Relaxed structures: amorphous Al56Hf34Nb10 oxide

A learned potential made each cell by melting and quenching, and DFT then relaxed it at 0 K.

A cell of the glass, with its volume free (Al20Hf12Nb4O64), relaxed in r2SCAN+rVV10:
100
Lattice="10.4922 0 0 0 10.4922 0 0 0 10.4922" pbc="T T T"
Hf 8.558 5.072 0.072
Al 5.478 4.742 0.338
Hf 4.378 1.617 0.389
O 8.635 0.517 0.463
O 8.742 7.193 0.539
Al 1.635 10.131 0.47
Al 3.655 7.224 0.734
Al 9.785 1.8 0.784
O 0.928 1.194 0.936
O 0.274 8.886 0.952
O 10.254 5.2 1.11
Nb 6.947 7.801 1.13
O 5.081 3.377 1.331
O 6.788 5.57 1.29
Al 7.052 0.669 1.393
Nb 0.446 6.918 1.463
O 5.32 0.228 1.576
O 2.26 6.77 1.715
O 4.991 7.969 1.68
O 3.151 2.022 1.92
O 2.605 9.592 1.855
O 7.459 9.529 2.242
O 10.028 2.536 2.345
Al 1.434 2.171 2.482
Al 3.945 3.52 2.736
O 7.293 1.719 2.803
Hf 4.219 9.599 2.821
O 4.624 5.298 2.86
O 7.258 7.14 3.026
O 2.115 3.848 3.096
Al 6.447 5.517 3.224
O 10.209 6.946 3.185
Al 8.707 2.789 3.527
O 7.849 4.536 3.606
Al 7.967 10.165 3.879
Al 8.722 7.278 4.01
O 1.712 1.295 4.115
O 3.882 8.081 4.147
O 9.332 0.81 4.225
O 4.697 2.861 4.215
Al 4.09 6.338 4.16
O 4.589 0.451 4.265
Al 6.121 1.767 4.301
O 10.014 3.662 4.536
O 0.913 9.102 4.603
Al 0.436 0.26 4.753
Hf 1.304 4.479 4.816
O 8.591 8.827 4.824
O 2.534 6.119 4.964
O 5.617 6.094 4.987
O 6.934 0.366 5.104
O 7.603 2.683 5.098
Hf 3.348 1.394 5.535
Hf 2.325 8.204 5.487
O 8.521 6.545 5.568
Hf 8.555 4.545 5.703
O 2.276 3.264 5.985
Hf 8.554 1.227 6.323
O 3.232 9.812 6.256
O 0.12 0.669 6.429
O 0.165 5.41 6.363
Al 8.355 8.215 6.552
O 4.567 2.472 6.832
Al 5.725 6.206 6.754
O 6.816 4.679 6.885
O 9.192 3.135 6.988
O 6.953 7.444 7.306
O 8.113 9.904 7.314
O 1.817 7.674 7.365
O 2.531 1.15 7.629
O 6.987 1.923 7.679
O 4.501 5.023 7.655
O 4.569 7.482 7.664
O 9.654 7.832 7.785
Hf 2.773 3.316 7.955
Nb 5.852 3.41 7.957
Nb 0.508 6.354 7.974
Al 0.729 0.963 8.084
Hf 3.412 9.591 8.352
O 2.106 5.278 8.466
O 9.385 1.268 8.554
Al 9.724 3.199 8.641
Al 6.116 8.271 8.6
O 5.385 9.896 8.575
O 0.946 2.736 8.662
Al 3.607 6.331 8.705
O 9.516 5.077 8.77
Hf 7.531 0.485 9.061
O 0.837 9.987 9.176
O 4.279 2.984 9.296
O 6.65 4.298 9.557
O 3.187 7.976 9.69
Hf 9.731 8.718 9.682
O 0.466 7.059 9.811
O 7.607 9.032 9.765
O 3.144 0.233 10.035
O 6.093 7.227 10.034
O 9.098 3.132 10.334
O 6.396 1.484 10.355
O 4.087 5.709 10.372

A cell of the glass, with its volume free (Al21Hf13Nb3O65), relaxed in r2SCAN+rVV10:
102
Lattice="10.5971 0 0 0 10.5971 0 0 0 10.5971" pbc="T T T"
O 0.956 0.041 0.024
Hf 4.378 5.206 0.203
Al 1.231 5.458 0.347
Hf 2.052 1.636 0.433
O 6.375 9.161 0.432
O 7.847 0.783 0.566
O 0.874 7.191 0.72
O 9.633 9.22 0.692
O 3.942 2.681 0.812
O 8.126 6.901 0.918
Hf 9.775 0.71 1.024
O 5.162 6.925 1.074
O 0.386 2.364 1.331
O 2.828 5.588 1.4
O 8.613 4.18 1.753
Al 9.074 8.032 1.888
Hf 6.644 10.388 1.942
O 5.76 4.628 1.963
O 0.617 4.878 2.007
O 6.083 1.872 2.07
O 4.621 0.017 2.15
O 2.54 1.192 2.382
Al 4.242 1.796 2.424
Nb 7.08 3.354 2.568
Hf 1.566 6.687 2.779
O 2.764 8.211 2.826
O 8.255 9.377 2.782
O 8.824 1.926 2.865
O 0.01 0.082 2.963
Nb 10.28 3.532 2.97
Hf 5.805 6.538 2.991
Al 4.097 9.236 3.062
O 10.129 7.281 3.205
O 5.733 8.552 3.175
Al 1.371 0.979 3.617
O 7.568 6.334 3.637
O 4.166 2.757 3.907
O 0.81 2.571 4.077
Hf 8.966 0.143 4.175
O 6.839 0.304 4.222
O 9.721 4.697 4.299
O 7.054 3.366 4.369
Al 9.113 6.328 4.371
O 2.151 5.649 4.459
O 4.818 5.913 4.702
O 4.168 9.66 4.79
O 1.847 0.306 5.141
Al 5.912 9.683 5.197
Hf 3.865 3.995 5.363
O 1.472 8.208 5.5
O 8.759 1.381 5.785
Al 2.765 9.421 5.803
O 9.515 9.657 5.794
Hf 6.852 1.998 5.919
Al 2.266 6.564 5.937
O 6.393 8.179 5.937
Al 5.184 6.938 6.143
O 9.046 6.898 6.095
O 5.424 3.424 6.473
O 5.951 0.259 6.595
Al 1.925 1.245 6.645
O 2.716 2.814 6.686
O 3.599 7.665 6.659
Hf 10.501 8.201 6.835
O 3.202 5.271 7.016
O 6.229 5.9 7.093
Al 9.499 0.323 7.195
O 0.317 1.456 7.317
Al 7.731 6.798 7.348
O 2.848 10.425 7.293
O 1.191 6.583 7.373
O 7.572 2.684 7.669
O 0.471 4.133 7.728
Al 2.323 4.025 8.081
O 10.575 9.691 8.123
Hf 6.405 4.207 8.245
O 8.096 0.192 8.303
O 8.456 5.369 8.292
Al 10.304 5.598 8.344
Al 6.379 10.356 8.256
Al 2.857 6.817 8.41
Al 0.142 2.634 8.621
O 7.334 7.955 8.62
O 10.03 7.353 8.733
O 5.088 9.216 8.761
Al 3.425 9.822 8.841
O 2.359 8.435 9.15
O 4.591 3.701 9.15
O 6.028 1.201 9.286
O 1.789 2.764 9.344
O 4.377 6.741 9.312
Al 7.807 1.72 9.472
O 2.348 5.339 9.477
O 9.598 1.91 9.707
O 3.489 0.686 9.813
Al 4.647 2.048 9.868
O 6.414 5.656 9.886
Nb 6.008 7.714 9.944
Hf 0.421 8.69 9.954
O 7.317 3.405 10.067
O 10.322 5.012 10.071
Hf 8.335 5.157 10.56

A cell of the glass, with its volume free (Al20Hf12Nb4O64), relaxed in r2SCAN+rVV10:
100
Lattice="10.5778 0 0 0 10.5778 0 0 0 10.5778" pbc="T T T"
O 4.366 3.884 0.04
Hf 8.872 5.382 0.006
Hf 9.279 2.069 0.141
Al 1.588 6.975 0.25
O 0.714 8.557 0.174
Hf 1.288 10.488 0.249
O 3.313 9.903 0.277
O 7.684 7.02 0.537
O 5.156 1.101 0.939
O 10.224 3.698 0.877
O 7.598 1.455 1.019
O 2.43 1.583 1.077
O 10.175 0.621 1.307
O 5.028 6.078 1.412
Al 3.675 0.418 1.656
Hf 6.115 7.769 1.652
O 1.734 6.823 2.022
O 6.013 3.165 2.119
O 8.971 5.431 2.173
Nb 4.76 4.512 2.318
O 1.98 9.887 2.287
O 6.398 9.569 2.434
O 2.955 4.195 2.474
Al 9.852 3.952 2.575
Hf 6.47 1.089 2.692
Al 9.767 0.768 3.011
O 4.114 8.245 2.957
Al 1.931 5.447 3.092
O 4.467 0.506 3.279
O 7.406 7.378 3.34
O 9.316 2.477 3.362
Nb 2.023 8.43 3.39
O 8.21 0.105 3.474
O 0.532 4.562 3.607
Al 8.412 5.994 3.76
Al 7.449 9.105 3.903
O 0.41 0.483 4.141
O 5.211 4.881 4.097
O 0.339 8.308 4.127
Al 4.49 9.524 4.145
O 7.975 4.406 4.401
O 2.224 6.431 4.543
O 6.748 2.242 4.56
O 2.905 9.274 5.009
O 5.97 9.253 5.009
Al 8.615 2.744 5.073
O 9.59 6.263 5.094
Al 0.602 4.775 5.375
Nb 6.232 3.93 5.461
O 8.374 8.89 5.455
Al 9.937 8.029 5.635
Al 10.545 0.363 5.745
O 2.282 4.144 5.664
O 9.989 3.641 6.033
O 9.126 1.287 6.252
O 4.567 6.686 6.332
O 6.972 5.557 6.443
O 3.818 0.844 6.51
O 4.813 3.464 6.538
Nb 2.798 6.302 6.455
Al 6.936 9.195 6.493
O 0.262 9.409 6.546
O 1.236 1.281 6.713
O 7.628 3.153 6.75
Hf 2.971 2.68 6.876
O 0.704 5.638 6.955
Hf 2.418 9.904 7.043
O 6.558 0.172 7.158
Hf 8.965 5.483 7.152
O 9.566 7.39 7.271
O 2.187 7.852 7.276
Al 5.881 6.464 7.494
Al 7.52 1.576 7.586
O 6.636 8.031 7.746
Hf 10.376 2.422 7.791
Al 4.921 0.7 7.965
O 2.993 5.336 8.109
O 1.573 3.384 8.243
O 4.117 9.67 8.285
O 6.109 1.869 8.727
O 9.875 4.272 8.696
Al 1.097 5.105 8.658
Hf 10.469 8.455 8.74
O 8.823 1.592 8.795
O 3.554 1.91 8.802
O 1.318 9.997 8.795
O 8.093 6.157 8.864
O 5.42 5.935 9.041
O 8.732 8.973 9.333
Al 7.346 7.827 9.46
O 0.252 6.468 9.632
Al 3.881 5.57 9.727
O 0.605 1.737 9.764
Al 4.13 8.773 9.822
O 3.209 7.255 10.09
Hf 2.448 2.889 10.176
O 2.066 4.96 10.329
O 5.804 8.511 10.338
O 7.767 3.737 10.453
Hf 6.041 2.615 10.561

A cell of the glass, with its volume free (Al20Hf12Nb4O64), relaxed in r2SCAN+rVV10:
100
Lattice="10.6001 0 0 0 10.6001 0 0 0 10.6001" pbc="T T T"
O 2.962 7.825 0.128
O 2.012 5.308 0.18
O 8.645 3.111 0.307
Al 3.307 1.837 0.365
Nb 7.008 2.3 0.798
O 2.628 0.313 0.916
O 0.028 7.143 0.926
O 7.587 9.224 0.909
O 4.892 2.005 1.085
O 5.211 7.336 1.115
Al 10.19 2.955 1.207
O 2.273 3.068 1.191
Nb 9.325 8.699 1.156
Al 6.363 5.918 1.306
O 10.341 10.238 1.263
O 8.08 6.534 1.625
O 6.373 4.051 1.665
O 10.498 4.517 1.87
Hf 3.691 8.276 2.061
Nb 1.346 0.354 2.286
O 7.773 1.405 2.288
Al 4.922 3.23 2.339
Hf 2.02 4.926 2.317
Al 9.737 6.029 2.384
O 10.562 1.868 2.51
O 1.784 9.066 2.535
O 3.951 4.554 2.697
O 3.174 6.701 3.062
O 9.246 8.235 3.058
O 6.082 6.293 3.202
O 4.625 9.536 3.252
O 0.7 6.403 3.366
Al 7.655 7.102 3.428
O 2.487 1.224 3.652
O 5.158 2.201 3.708
Hf 9.131 1.163 3.815
O 0.151 10.414 3.919
Al 4.569 5.815 3.971
O 8.766 5.816 4.009
Hf 0.571 8.458 4.149
O 1.617 4.2 4.261
Hf 4.383 0.489 4.411
O 8.112 2.66 4.713
Al 0.72 5.632 5.031
O 7.437 7.925 5.025
O 4.813 4.359 5.112
O 2.107 8.854 5.338
O 6.162 0.701 5.377
O 10.38 2.097 5.358
Hf 1.875 2.402 5.403
Hf 6.201 2.939 5.398
O 8.832 10.597 5.492
O 4.179 6.628 5.551
O 10.4 7.269 5.579
O 3.522 1.226 6.073
Al 9.11 3.358 6.078
O 10.206 4.752 6.142
Hf 8.403 6.347 6.089
Hf 7.123 9.655 6.155
O 7.593 4.42 6.291
Al 3.548 5.025 6.382
O 1.841 6.046 6.521
O 2.632 3.584 6.702
O 5.301 8.951 6.744
Hf 10.094 0.68 6.964
Al 5.094 7.076 6.99
O 1.309 1.36 7.184
Hf 2.017 8.314 7.203
O 5.969 2.848 7.346
O 6.739 6.531 7.347
O 0.199 9.403 7.451
O 8.189 8.722 7.613
O 9.258 2.409 7.692
O 4.656 5.269 7.72
Al 0.431 5.67 7.656
O 9.463 6.492 7.8
O 7.304 0.352 7.871
Al 3.018 1.207 7.875
O 2.785 9.951 8.033
Al 9.796 8.145 8.227
O 3.854 7.623 8.252
Al 4.493 9.518 8.261
Nb 6.452 4.677 8.403
O 4.686 0.695 8.56
Al 6.19 1.605 8.609
O 0.952 7.236 8.734
O 0.503 4.387 8.793
O 8.235 4.549 8.864
Al 9.587 3.417 9.179
O 2.836 2.373 9.338
O 5.591 8.808 9.503
Hf 7.427 9.561 9.462
O 6.222 3.107 9.674
O 9.336 8.776 9.781
Al 1.672 3.647 9.989
O 5.874 5.823 9.998
Al 4.65 7.288 9.993
O 6.961 0.819 10.198
O 0.24 2.543 10.244
Al 1.443 6.946 10.43
